Relaxed surfaces of HfZn2Ge (P4/mmm)

Miller indices refer to the conventional cell with roughly a = 4.0 Å, c = 4.2 Å. A slab's termination, or an adsorbate's site, needn't be the most stable one. Unless it was free, the lattice is the bulk crystal's, which may come from another functional.

A (001) slab (2 Ge, 2 Hf and 4 Zn atoms), relaxed in RPBE with the first 4 atoms held:
8
Lattice="3.9962 0 0 0 3.9962 0 0 0 21.4237" pbc="T T F"
Ge 1.998 1.998 6.046
Hf 0 0 6.321
Zn 1.998 0 8.391
Zn 0 1.998 8.391
Hf 0 0 10.504
Ge 1.998 1.998 10.614
Zn 1.998 0 12.887
Zn 0 1.998 12.887

A (001) slab (2 Ge, 2 Hf and 4 Zn atoms), relaxed in RPBE with the first 4 atoms held:
8
Lattice="3.9962 0 0 0 3.9962 0 0 0 21.4237" pbc="T T F"
Zn 1.998 0 6.035
Zn 0 1.998 6.035
Hf 0 0 8.391
Ge 1.998 1.998 8.391
Zn 1.998 0 10.538
Zn 0 1.998 10.538
Hf 0 0 12.608
Ge 1.998 1.998 12.88

A (001) slab with Cl added as an adsorbate (1 Cl, 8 Ge, 8 Hf and 16 Zn atoms), relaxed in RPBE with the first 16 atoms held:
33
Lattice="7.9924 0 0 0 7.9924 0 0 0 21.4237" pbc="T T F"
Zn 1.998 0 6.035
Zn 5.994 0 6.035
Zn 0 1.998 6.035
Zn 3.996 1.998 6.035
Zn 1.998 3.996 6.035
Zn 5.994 3.996 6.035
Zn 0 5.994 6.035
Zn 3.996 5.994 6.035
Hf 0 0 8.391
Hf 3.996 0 8.391
Ge 1.998 1.998 8.391
Ge 5.994 1.998 8.391
Hf 0 3.996 8.391
Hf 3.996 3.996 8.391
Ge 1.998 5.994 8.391
Ge 5.994 5.994 8.391
Zn 3.996 1.986 10.535
Zn 1.986 3.996 10.535
Zn 6.006 3.996 10.535
Zn 3.996 6.006 10.535
Zn 1.964 0 10.582
Zn 6.028 0 10.582
Zn 0 1.964 10.582
Zn 0 6.028 10.582
Hf 3.996 0 12.588
Hf 0 3.996 12.588
Hf 3.996 3.996 12.585
Ge 2.013 2.013 12.836
Ge 5.979 2.013 12.836
Ge 2.013 5.979 12.836
Ge 5.979 5.979 12.836
Hf 0 0 12.995
Cl 0 0 15.378

A (001) slab with Cl added as an adsorbate (1 Cl, 8 Ge, 8 Hf and 16 Zn atoms), relaxed in RPBE with the first 16 atoms held:
33
Lattice="7.9924 0 0 0 7.9924 0 0 0 21.4237" pbc="T T F"
Ge 1.998 1.998 6.046
Ge 5.994 1.998 6.046
Ge 1.998 5.994 6.046
Ge 5.994 5.994 6.046
Hf 0 0 6.321
Hf 3.996 0 6.321
Hf 0 3.996 6.321
Hf 3.996 3.996 6.321
Zn 1.998 0 8.391
Zn 5.994 0 8.391
Zn 0 1.998 8.391
Zn 3.996 1.998 8.391
Zn 1.998 3.996 8.391
Zn 5.994 3.996 8.391
Zn 0 5.994 8.391
Zn 3.996 5.994 8.391
Ge 1.998 1.996 10.434
Ge 5.994 5.994 10.352
Ge 1.998 5.991 10.525
Hf 4.016 3.992 10.575
Hf 7.973 3.992 10.575
Hf 4.01 7.991 10.557
Hf 7.979 7.991 10.557
Ge 5.994 1.993 10.746
Zn 1.998 0.154 12.866
Zn 0.108 2.015 12.88
Zn 3.888 2.015 12.88
Zn 1.998 3.884 12.897
Zn 5.994 4.836 12.861
Zn 0.419 6.03 12.938
Zn 3.577 6.03 12.938
Zn 5.994 7.472 12.951
Cl 5.994 1.614 14.419

A (001) slab with OH added as an adsorbate (8 Ge, 1 H, 8 Hf, 1 O and 16 Zn atoms), relaxed in RPBE with the first 16 atoms held:
34
Lattice="7.9924 0 0 0 7.9924 0 0 0 21.4237" pbc="T T F"
Zn 1.998 0 6.035
Zn 5.994 0 6.035
Zn 0 1.998 6.035
Zn 3.996 1.998 6.035
Zn 1.998 3.996 6.035
Zn 5.994 3.996 6.035
Zn 0 5.994 6.035
Zn 3.996 5.994 6.035
Hf 0 0 8.391
Hf 3.996 0 8.391
Ge 1.998 1.998 8.391
Ge 5.994 1.998 8.391
Hf 0 3.996 8.391
Hf 3.996 3.996 8.391
Ge 1.998 5.994 8.391
Ge 5.994 5.994 8.391
Zn 3.996 1.985 10.537
Zn 1.982 3.996 10.537
Zn 6.005 3.996 10.536
Zn 3.996 6.008 10.537
Zn 1.967 0 10.583
Zn 6.029 0 10.594
Zn 7.99 1.966 10.586
Zn 7.99 6.026 10.586
Hf 3.988 0 12.598
Hf 3.991 3.996 12.587
Hf 7.987 3.996 12.592
Ge 2.011 2.017 12.845
Ge 5.968 2.016 12.848
Ge 2.011 5.975 12.845
Ge 5.968 5.976 12.848
Hf 7.98 0 13.08
O 7.982 0 15.02
H 7.362 0 15.757

A (001) slab (8 Ge, 8 Hf and 16 Zn atoms), relaxed in RPBE with the first 16 atoms held:
32
Lattice="7.9924 0 0 0 7.9924 0 0 0 21.4237" pbc="T T F"
Zn 1.998 0 6.035
Zn 5.994 0 6.035
Zn 0 1.998 6.035
Zn 3.996 1.998 6.035
Zn 1.998 3.996 6.035
Zn 5.994 3.996 6.035
Zn 0 5.994 6.035
Zn 3.996 5.994 6.035
Hf 0 0 8.391
Hf 3.996 0 8.391
Ge 1.998 1.998 8.391
Ge 5.994 1.998 8.391
Hf 0 3.996 8.391
Hf 3.996 3.996 8.391
Ge 1.998 5.994 8.391
Ge 5.994 5.994 8.391
Zn 1.998 0 10.547
Zn 5.995 0 10.547
Zn 0 1.998 10.547
Zn 3.996 1.998 10.546
Zn 1.998 3.996 10.546
Zn 5.994 3.996 10.546
Zn 0 5.995 10.547
Zn 3.996 5.995 10.546
Hf 0 0 12.616
Hf 3.996 0 12.616
Hf 0 3.996 12.616
Hf 3.996 3.996 12.614
Ge 1.998 1.998 12.888
Ge 5.994 1.998 12.888
Ge 1.998 5.994 12.888
Ge 5.994 5.994 12.888
